Relaxed structures: amorphous Ga13Ge9Se42.9S35.1

A learned potential made each cell by melting and quenching, and set its density. DFT then relaxed only the atoms.

A cell of the glass (Ga10Ge7S28Se34), relaxed in r2SCAN-D3:
79
Lattice="13.1868 0 0 0 13.1868 0 0 0 13.1868" pbc="T T T"
S 10.535 2.116 0.337
S 10.822 4.136 0.741
S 11.19 12.158 0.668
S 1.024 5.193 0.794
Ga 2.554 6.964 0.785
Se 11.709 8.426 0.911
Ga 0.093 13.003 0.857
Ga 2.052 3.099 1.267
Se 4.819 6.182 1.38
Se 1.603 11.136 1.403
S 5.361 12.233 1.601
Se 8.029 9.813 1.937
Se 5.705 10.134 2.128
Se 0.465 1.654 2.285
Ga 0.163 9.372 2.348
S 1.883 7.881 2.798
S 3.486 3.856 2.925
Ga 0.708 5.845 2.954
Se 9.376 12.872 3.312
Se 8.379 4.495 3.514
S 6.383 1.615 3.601
Se 11.643 6.213 3.571
S 12.301 9.899 4.285
Se 2.045 4.488 4.449
S 6.63 3.401 4.487
S 11.037 13.105 4.725
Se 7.465 13.173 4.675
S 2.22 12.076 4.856
S 11.564 1.9 4.981
Se 8.442 6.1 5.193
Se 2.338 1.023 5.386
Se 4.471 8.156 5.367
Se 6.019 9.916 5.575
S 12.156 5.731 5.688
Se 0.384 9.052 5.867
Se 9.943 2.631 6.403
Ge 10.179 5.087 6.462
Ga 0.332 1.266 6.647
S 9.795 10.043 6.565
Ge 1.339 11.064 6.653
Se 4.236 3.888 7.113
Ge 3.79 8.357 7.622
S 9.009 8.426 7.57
Se 5.953 2.418 7.715
Ge 6.952 9.361 7.671
Se 12.903 12.423 7.692
Se 0.296 3.236 7.915
Se 2.254 6.567 8.129
Se 9.595 11.579 8.13
S 7.366 11.505 8.312
Se 2.903 10.441 8.353
S 10.2 5.211 8.65
Ga 11.243 3.169 8.665
Se 4.859 0.628 8.897
S 5.626 8.035 8.869
Se 2.692 1.406 9.042
Se 3.558 4.98 9.167
S 7.179 3.675 9.368
Se 10.431 1.301 9.893
S 6.154 3.321 11.045
S 13.082 10.381 11.095
Se 12.579 4.16 11.16
Ga 2.56 0.968 11.427
S 9.677 9.976 11.45
Se 7.278 0.027 11.523
S 3.374 11.957 11.495
Ge 11.809 1.957 11.653
S 0.32 0.451 11.774
S 6.181 9.913 11.756
Se 2.623 8.102 11.923
S 10.708 4.998 12.102
S 7.264 2.068 12.296
Ga 1.823 10.322 12.311
Se 7.895 6.885 12.463
Se 5.544 6.973 12.476
Ga 5.468 11.95 12.556
Ge 11.533 10.279 12.664
Se 3.624 2.515 12.811
Ge 8.04 9.284 12.796

A cell of the glass (Ga10Ge7S28Se34), relaxed in r2SCAN-D3:
79
Lattice="13.1868 0 0 0 13.1868 0 0 0 13.1868" pbc="T T T"
Ge 1.197 10.944 0.021
Se 7.45 1.412 0.232
Ge 8.35 5.444 0.244
Se 8.842 12.722 0.182
S 5.507 0.485 0.732
Se 12.921 6.282 0.799
S 9.324 7.384 1.085
Se 12.807 2.383 1.514
Ga 11.478 4.442 1.558
S 7.028 4.563 1.73
S 10.305 12.901 1.815
Se 0.225 10.063 1.964
Se 6.662 10.481 2.292
S 1.772 4.785 2.654
S 4.58 7.456 2.734
Se 2.517 13.047 2.69
Ga 5.98 12.735 2.761
Ga 6.347 6.169 3.107
Se 1.085 2.738 3.25
Ga 10.035 6.822 3.434
S 10.405 4.65 3.496
Ga 1.366 11.201 3.804
Ge 9.318 13.056 3.843
S 7.392 0.81 4.006
S 11.784 8.083 4.023
S 4.154 13.058 4.13
Se 4.999 4.253 4.31
S 1.524 5.901 4.3
S 7.943 7.333 4.358
Ga 7.365 9.65 4.354
Ga 3.74 6.387 4.535
Se 9.737 10.645 4.477
S 10.852 1.254 4.684
S 2.647 9.605 4.836
Se 0.213 11.972 5.768
S 8.102 4.011 6.024
Ga 11.584 8.155 6.247
S 12.229 4.913 6.437
S 4.615 7.268 6.411
Se 6.471 10.459 6.406
Ge 5.936 3.983 6.473
Ge 1.498 10.199 6.625
S 10.285 10.204 6.62
Se 10.827 1.303 6.898
Se 1.984 3.144 7.059
S 10.843 6.187 7.201
Ge 8.816 2.479 7.48
S 7.266 0.879 7.605
Se 1.002 5.165 7.587
Se 0.284 8.505 7.709
Se 4.849 5.626 7.83
Ga 8.252 9.704 7.765
Se 5.428 2.09 7.854
S 8.199 7.548 8.284
S 2.822 11.122 8.292
S 1.242 1.723 8.635
Se 4.284 9.639 8.833
Se 9.196 3.6 9.554
Se 11.356 2.782 9.725
Se 8.339 11.158 9.781
Ga 8.865 7.407 10.381
Se 1.464 2.782 10.539
S 2.402 6.273 10.694
Se 2.955 8.529 10.675
S 10.972 6.728 10.816
Se 12.323 12.746 10.861
S 10.848 1.081 11.189
Se 4.772 3.884 11.187
S 3.36 2.195 11.509
Se 0.134 9.547 11.515
Se 8.793 9.714 11.489
Se 7.152 6.269 11.595
S 3.512 5.449 12.165
Se 0.906 13.175 12.445
Se 11.28 9.787 12.73
Se 9.983 3.858 12.935
Ge 11.18 7.326 12.911
Se 3.898 8.559 12.901
Se 3.6 10.854 13.04

A cell of the glass (Ga10Ge7S27Se33), relaxed in r2SCAN-D3:
77
Lattice="13.0708 0 0 0 13.0708 0 0 0 13.0708" pbc="T T T"
Ge 4.176 11.075 0.201
Se 5.72 5.081 0.252
S 6.297 11.684 0.586
Se 12.654 1.893 0.709
Se 4.918 2.94 0.777
S 3.74 9.008 0.938
S 10.822 3.153 1.031
Ge 1.556 9.327 1.183
S 1.206 11.571 1.443
S 3.1 12.333 1.737
Se 8.131 1.014 1.768
S 6.865 8.286 1.856
Ge 8.964 8.745 2.069
Se 6.189 2.06 2.524
S 9.782 2.305 2.557
S 0.959 7.885 2.738
Se 10.226 7.05 3.045
Se 9.167 10.915 3.194
Se 11.539 10.89 3.36
Ga 12.021 8.547 3.486
Se 1.792 4.552 3.582
S 6.959 5.272 3.876
Ga 6.578 7.471 3.944
S 5.632 11.315 4.056
S 4.309 7.82 4.232
Se 12.959 1.696 4.833
S 3.571 4.225 4.812
S 1.868 0.807 4.856
Se 0.042 4.159 5.019
Ga 4.144 9.982 5.019
Ga 7.443 10.621 5.19
S 1.898 10.384 5.326
S 12.087 7.813 5.797
Se 7.779 8.382 5.84
Ga 3.862 6.224 5.851
Ge 6.975 4.932 6.047
Se 6.263 2.647 6.249
Se 9.887 1.545 6.27
S 10.635 8.775 6.71
Se 11.217 10.961 6.849
S 9.005 5.174 6.914
S 7.523 12.028 6.951
Ga 2.115 0.313 7.1
Se 1.922 6.891 7.072
Ga 12.009 1.546 7.181
Ge 2.151 9.227 7.207
S 5.561 6.073 7.321
Se 4.464 9.991 7.568
S 2.681 2.458 7.794
Ga 8.904 3.095 7.752
Se 4.177 12.363 7.785
Ge 9.203 11.365 8.171
Se 0.043 12.862 8.267
S 6.809 2.53 8.389
S 12.313 3.384 8.74
S 0.855 9.744 8.891
Se 8.994 9.313 9.407
S 9.735 12.975 9.66
Se 10.376 3.157 9.896
Se 2.838 2.323 9.99
Se 7.818 6.02 10.236
S 3.83 7.812 10.287
Se 6.922 9.649 10.45
Se 7.741 0.335 10.523
Se 0.833 5.975 10.544
Ga 0.551 2.536 10.6
Ga 2.179 9.479 10.722
Se 3.138 5.872 10.889
Se 6.161 4.56 11.03
Se 9.87 5.275 10.981
Se 3.563 11.405 11.051
S 12.576 0.923 11.805
Ge 7.61 11.416 11.875
S 0.402 4.402 12
Se 0.444 8.858 12.222
Se 9.838 11.272 12.669
Se 10.028 8.997 13.049

A cell of the glass (Ga10Ge7S27Se33), relaxed in r2SCAN-D3:
77
Lattice="13.0708 0 0 0 13.0708 0 0 0 13.0708" pbc="T T T"
Ga 0.502 4.363 0.172
Se 5.978 5.352 0.309
Se 7.767 1.933 0.471
S 8.402 11.757 0.495
Se 9.981 8.452 0.563
Ga 0.746 0.937 0.756
S 11.493 1.009 0.821
Se 2.973 8.486 1.029
Ge 5.172 9.305 1.075
Se 4.725 11.653 1.223
Ga 4.473 3.706 1.268
S 11.624 3.677 1.386
Se 2.226 4.859 1.764
Ga 2.597 10.71 1.834
Ga 11.716 10.831 2.094
S 9.866 9.591 2.456
S 1.91 1.188 2.626
Se 11.33 0.193 2.804
S 6.563 8.664 2.771
S 5.375 3.048 3.219
Ga 1.398 3.218 3.354
Se 6.526 12.471 3.394
Se 12.028 3.499 3.498
S 3.787 6.538 3.875
Se 12.983 9.871 3.868
Se 1.976 10.952 4.105
S 8.119 0.582 4.374
Ge 5.442 7.833 4.489
Ga 4.443 4.489 4.563
S 4.74 13.061 4.642
S 9.425 12.216 5.061
Se 0.983 6.988 5.344
Se 11.794 6.36 5.452
Se 2.482 3.361 5.614
Se 7.068 6.455 5.646
Se 4.563 9.501 6.005
S 5.677 4.967 6.528
S 10.589 7.798 6.593
Se 5.435 12.6 6.647
S 8.077 9.601 6.749
S 0.519 12.952 6.713
Ge 1.958 5.417 6.839
Se 11.478 2.744 6.978
Se 8.894 11.662 7.119
Se 9.188 2.159 7.175
S 6.125 1.55 7.287
S 12.981 11.128 7.316
Se 6.156 9.324 7.748
Se 4.08 6.134 7.776
S 12.779 1.308 8.016
Se 9.995 6.898 8.543
Se 0.465 4.904 8.613
Se 1.239 11.125 9.22
Se 3.186 1.718 9.331
Ga 5.556 1.405 9.518
Ga 8.998 2.396 9.553
Se 2.738 7.883 9.826
S 6.879 3.299 10.062
Se 10.621 8.507 10.113
Se 8.801 9.977 10.141
S 0.967 9.28 10.223
Ge 1.582 5.892 10.445
S 9.579 0.438 10.542
Se 10.575 3.977 10.489
Se 6.001 12.518 10.768
S 3.377 4.932 11.316
Ge 2.98 2.74 11.38
Se 9.254 5.234 11.938
Ge 7.919 0.125 11.964
S 0.781 2.444 11.983
S 0.021 6.18 12.001
Ge 7.333 3.837 12.265
S 6.222 8.834 12.285
Ga 8.287 9.764 12.501
S 4.263 1.925 12.936
S 12.343 10.718 12.994
Se 1.263 11.749 13.055

A cell of the glass (Ga10Ge7S27Se33), relaxed in r2SCAN-D3:
77
Lattice="13.0708 0 0 0 13.0708 0 0 0 13.0708" pbc="T T T"
Se 8.492 1.594 0.031
Ge 0.401 4.302 0.592
S 9.137 8.447 0.663
Se 4.238 0.899 0.798
Se 10.526 10.22 0.878
S 3.304 7.68 1.087
Se 7.127 9.073 1.122
S 2.235 11.022 1.112
S 11.848 2.975 1.486
Se 3.821 9.619 1.878
S 1.789 4.825 2.23
Se 12.167 9.48 2.353
Se 3.113 1.082 2.77
Se 6.759 12.585 3.183
S 12.756 2.487 3.259
S 11.547 5.958 3.481
Se 6.993 8.408 3.637
Ge 0.195 4.639 3.821
Se 10.398 12.935 4.025
Se 1.575 8.185 4.287
S 11.235 9.824 4.298
Ga 4.601 0.058 4.389
S 7.945 2.758 4.417
S 5.072 7.897 4.568
Se 4.629 5.746 4.679
Ga 6.501 10.684 4.697
Ga 8.166 0.593 4.857
Se 4.256 10.974 5.328
Se 11.645 0.869 5.644
Ga 10.698 5.962 5.601
Ga 2.436 6.465 5.641
Ga 12.814 8.679 5.671
S 1.152 4.581 5.783
Se 8.262 6.112 5.76
Se 4.786 1.944 5.942
Ge 8.608 3.852 6.242
S 8.217 10.761 6.195
S 10.809 3.829 6.508
S 7.836 12.682 6.865
S 11.572 7.458 7.007
S 1.802 0.234 7.224
S 11.454 12.435 7.277
Se 0.656 10.202 7.395
S 3.229 7.133 7.727
Ge 3.526 1.492 7.85
Se 7.601 2.847 8.14
Se 6.915 8.776 8.243
Se 2.764 3.688 8.433
Ge 2.175 8.86 8.526
Ge 0.045 0.132 8.639
S 3.787 10.511 8.914
S 12.222 2.129 9.082
S 0.178 5.613 9.347
Se 9.6 6.264 9.483
Ga 7.823 4.656 9.626
Se 5.849 5.964 9.779
Se 4.381 0.591 9.91
Ga 0.747 3.52 9.913
Se 8.539 8.297 9.866
Se 9.164 0.013 10.011
Se 5.382 9.525 9.962
Ga 4.304 4.256 10.189
Se 12.83 11.837 10.581
S 1.524 8.668 10.719
S 5.294 2.353 10.894
Ge 1.067 6.564 11.09
Ga 10.73 1.438 11.207
S 10.798 3.753 11.266
S 3.106 5.515 11.904
Se 7.853 12.812 11.936
Se 1.632 3.027 12.067
Se 7.646 3.802 12.116
S 12.422 0.256 12.159
Se 4.505 7.313 12.259
Se 3.084 12.205 12.61
S 9.636 4.496 12.775
Se 12.67 6.435 12.933

A cell of the glass (Ga10Ge7S27Se33), relaxed in r2SCAN-D3:
77
Lattice="13.0708 0 0 0 13.0708 0 0 0 13.0708" pbc="T T T"
Se 10.396 11.618 0.032
Se 6.69 5.076 0.086
Ga 6.762 10.807 0.27
Se 7.115 8.46 0.36
Ga 12.858 8.535 0.536
S 9.024 2.102 0.737
S 0.615 6.374 0.685
Se 3.096 3.73 0.846
Ge 4.578 5.609 0.978
Se 0.656 10.69 0.971
S 10.766 8.272 1.422
Ge 4.639 2.06 1.567
Ga 7.601 3.67 1.779
S 6.864 12.146 2.056
Se 12.643 2.748 2.218
S 3.765 9.925 2.315
S 3.285 0.501 2.394
Ge 10.216 2.597 2.475
Ga 4.779 11.941 2.774
S 6.052 2.706 3.119
S 4.403 6.219 3.11
Ga 1.511 10.124 3.109
S 9.298 4.455 3.18
Ga 4.986 8.352 3.422
Ge 11.532 8.577 3.478
Se 7.274 8.907 3.623
Se 12.694 4.438 3.813
S 0.61 8.147 3.818
S 10.731 10.652 3.802
S 10.226 1.021 4.104
Se 1.838 4.635 4.539
S 1.498 11.482 4.902
Se 10.371 7.105 4.953
Se 4.865 12.433 5.393
Se 10.42 2.531 5.739
S 2.484 2.938 5.725
S 4.337 8.661 5.767
Ga 6.54 9.331 5.764
Ga 3.241 10.667 5.99
Se 10.649 10.869 5.991
S 6.731 11.618 6.406
Ge 9.939 8.688 6.6
S 7.8 8.25 7.318
S 10.962 1.201 7.405
S 9.978 4.944 7.5
Se 1.245 3.072 7.622
Se 1.747 0.708 7.924
S 6.539 4.622 7.981
Se 8.968 0.755 8.288
Se 5.368 2.835 8.317
Se 0.89 9.861 8.316
S 2.856 10.853 8.28
Se 6.099 11.541 8.609
Se 11.017 8.548 8.661
Ge 8.517 4.368 9.07
Ga 10.812 6.206 9.203
Ga 7.204 9.444 9.266
S 12.985 5.654 9.63
S 5.802 7.788 9.834
Se 12.131 12.243 9.913
Se 12.526 3.575 10.012
Se 1.178 0.228 10.105
Se 8.808 2.218 10.094
Se 3.998 3.321 10.189
Se 1.301 8.871 10.439
Se 9.247 10.061 10.399
S 9.13 5.787 10.669
Se 4.162 1.215 11.163
S 12.408 8.945 11.319
Se 4.996 10.865 11.687
Ge 5.369 8.499 11.865
S 8.476 11.695 11.903
Se 11.458 0.226 11.956
S 12.662 3.49 12.3
Se 3.528 7.145 12.532
Se 5.889 1.255 12.718
Se 11.847 5.385 13.007
